Relaxed surfaces of Co5Ga6 (Immm)

Miller indices refer to the conventional cell with roughly a = 4.0 Å, b = 5.6 Å, c = 12.0 Å. A slab's termination, or an adsorbate's site, needn't be the most stable one. Unless it was free, the lattice is the bulk crystal's, which may come from another functional.

A (001) slab (10 Co and 12 Ga atoms), relaxed in PBEsol:
22
Lattice="4.0129 0 0 0 5.5631 0 0 0 24.2196" pbc="T T F"
Ga 2.006 1.391 6.927
Ga 2.006 4.173 6.927
Co 0 0 7.125
Co 0 2.782 7.282
Ga 0 1.303 9.113
Co 2.006 2.782 9.125
Ga 0 4.26 9.113
Ga 2.006 1.348 11.05
Ga 2.006 4.215 11.05
Co 0 2.782 11.063
Co 0 0 11.179
Co 2.006 2.782 13.04
Co 2.006 0 13.157
Ga 0 1.434 13.17
Ga 0 4.129 13.17
Co 0 0 15.094
Ga 2.006 1.478 15.107
Ga 2.006 4.085 15.107
Co 2.006 0 16.938
Co 2.006 2.782 17.095
Ga 0 1.391 17.293
Ga 0 4.172 17.293

A (100) slab (30 Co and 36 Ga atoms), relaxed in PBEsol:
66
Lattice="5.5631 0 0 0 12.012 0 0 0 24.0523" pbc="T T F"
Ga 1.4 0 6.793
Ga 4.163 0 6.793
Ga 1.398 4.005 6.889
Ga 4.165 4.005 6.889
Ga 1.398 8.007 6.889
Ga 4.165 8.007 6.889
Co 0 1.983 7.132
Co 2.782 1.99 7.074
Co 2.782 6.006 7.144
Co 0 10.029 7.132
Co 2.782 10.022 7.074
Co 0 0 9.044
Ga 1.445 1.945 9.022
Ga 4.118 1.945 9.022
Co 0 3.944 9.006
Ga 1.289 6.006 8.982
Ga 4.275 6.006 8.982
Co 0 8.068 9.006
Ga 1.445 10.067 9.022
Ga 4.118 10.067 9.022
Co 2.782 4.058 9.059
Co 2.782 7.954 9.059
Ga 1.477 0 11.033
Ga 4.086 0 11.033
Co 0 1.946 11.027
Co 2.782 2.081 11.032
Ga 1.335 4.067 11.013
Ga 4.228 4.067 11.013
Co 2.782 6.006 11
Ga 1.335 7.945 11.013
Ga 4.228 7.945 11.013
Co 2.782 9.931 11.032
Co 0 10.066 11.027
Ga 1.447 1.939 13.039
Ga 4.117 1.939 13.039
Co 0 3.925 13.021
Co 2.782 4.06 13.025
Ga 1.304 6.006 13.02
Ga 4.259 6.006 13.02
Co 2.782 7.952 13.025
Co 0 8.087 13.021
Ga 1.447 10.073 13.039
Ga 4.117 10.073 13.039
Co 0 0 13.053
Co 0 1.948 14.993
Co 2.782 2.062 15.047
Ga 1.336 4.061 15.031
Ga 4.227 4.061 15.031
Co 2.782 6.006 15.009
Ga 1.336 7.951 15.031
Ga 4.227 7.951 15.031
Co 2.782 9.95 15.047
Co 0 10.064 14.993
Ga 1.493 0 15.07
Ga 4.07 0 15.07
Co 0 0 16.908
Co 2.782 4.023 16.92
Co 2.782 7.989 16.92
Co 0 4.016 16.978
Co 0 7.996 16.978
Ga 1.383 2.001 17.164
Ga 4.18 2.001 17.164
Ga 1.383 10.011 17.164
Ga 4.18 10.011 17.164
Ga 1.381 6.006 17.259
Ga 4.182 6.006 17.259

A (123) slab (30 Co and 36 Ga atoms), relaxed in PBEsol:
66
Lattice="6.9163 0 0 -0.0911 9.7649 0 0 0 24.085" pbc="T T F"
Ga 2.359 0.79 6.852
Ga 4.529 8.997 6.869
Ga 0.052 2.483 6.963
Ga 4.595 4.113 6.971
Ga 2.22 5.647 6.964
Ga 6.769 7.398 7.011
Co 0.028 0.075 7.131
Co 4.454 6.57 7.126
Co 4.686 1.662 7.244
Co 2.373 3.187 7.199
Co 2.178 8.092 7.184
Ga 5.785 5.79 8.912
Ga 1.122 4.137 8.953
Co 3.407 0.052 9.057
Ga 5.767 0.767 9.127
Co 1.134 1.667 9.11
Co 5.774 3.317 9.059
Co 3.485 4.911 9.14
Co 1.179 6.528 9.109
Ga 3.484 7.408 9.066
Ga 1.02 8.969 9.064
Ga 3.501 2.453 9.158
Co 2.241 3.329 11.017
Co 6.853 4.949 10.983
Co 4.598 6.577 11.023
Ga -0.06 7.417 10.968
Ga 4.597 9.081 10.992
Co 0.112 0.06 11.104
Ga 2.409 0.909 11.069
Ga 6.864 2.479 11.057
Ga 4.584 4.077 11.113
Ga 2.316 5.741 11.106
Co 2.318 8.207 11.088
Ga 5.787 0.931 12.979
Ga 3.519 2.596 12.972
Ga 1.239 4.193 13.028
Ga 5.694 5.763 13.016
Co 1.074 6.612 12.981
Co 5.694 8.23 12.997
Co 3.505 0.096 13.062
Co 1.25 1.723 13.102
Co 5.862 3.343 13.068
Ga 3.415 7.356 13.093
Ga 1.155 9.02 13.117
Co 4.618 1.761 14.945
Ga 4.602 4.219 14.927
Co 0.008 0.144 14.976
Co 2.329 3.355 15.026
Co 0.053 5.005 14.975
Ga 2.336 5.906 14.958
Co 4.696 6.62 15.028
Ga 0.075 7.468 15.021
Ga 4.528 9.029 15.019
Ga 0.064 2.535 15.132
Ga 2.318 0.882 15.173
Co 3.417 5.01 16.841
Co 5.73 3.485 16.886
Co 5.834 8.345 16.901
Co 3.649 0.102 16.959
Co 1.159 6.597 16.954
Ga 5.883 1.025 17.121
Ga 3.507 2.559 17.114
Ga 1.134 4.189 17.122
Ga 1.243 9.039 17.074
Ga 5.744 5.882 17.233
Ga 3.483 7.44 17.216

A (011) slab (15 Co and 18 Ga atoms), relaxed in PBEsol:
33
Lattice="4.0129 0 0 2.0065 6.6188 0 0 0 28.3627" pbc="T T F"
Ga 4.013 3.626 7.087
Co 4.013 5.885 7.629
Ga 2.006 1.685 7.779
Co 2.006 4.07 8.314
Ga 2.006 6.527 8.54
Co 4.013 2.283 9.09
Ga 4.013 4.666 9.672
Co 2.006 0.553 9.986
Ga 2.006 2.942 10.46
Co 2.006 5.404 10.776
Ga 4.013 1.175 11.24
Ga 4.013 5.827 12.069
Co 2.006 1.609 12.534
Ga 2.006 4.048 12.825
Co 2.006 6.437 13.37
Ga 4.013 2.307 13.684
Co 4.013 4.676 14.181
Ga 2.006 0.426 14.679
Co 2.006 2.915 14.993
Ga 2.006 5.303 15.538
Co 4.013 1.124 15.829
Ga 4.013 3.525 16.293
Ga 2.006 1.557 17.123
Co 2.006 3.947 17.587
Ga 2.006 6.409 17.903
Co 4.013 2.18 18.377
Ga 4.013 4.685 18.691
Co 2.006 0.45 19.273
Ga 2.006 2.824 19.823
Co 2.006 5.282 20.049
Ga 4.013 1.048 20.584
Co 4.013 3.467 20.733
Ga 4.013 5.726 21.275
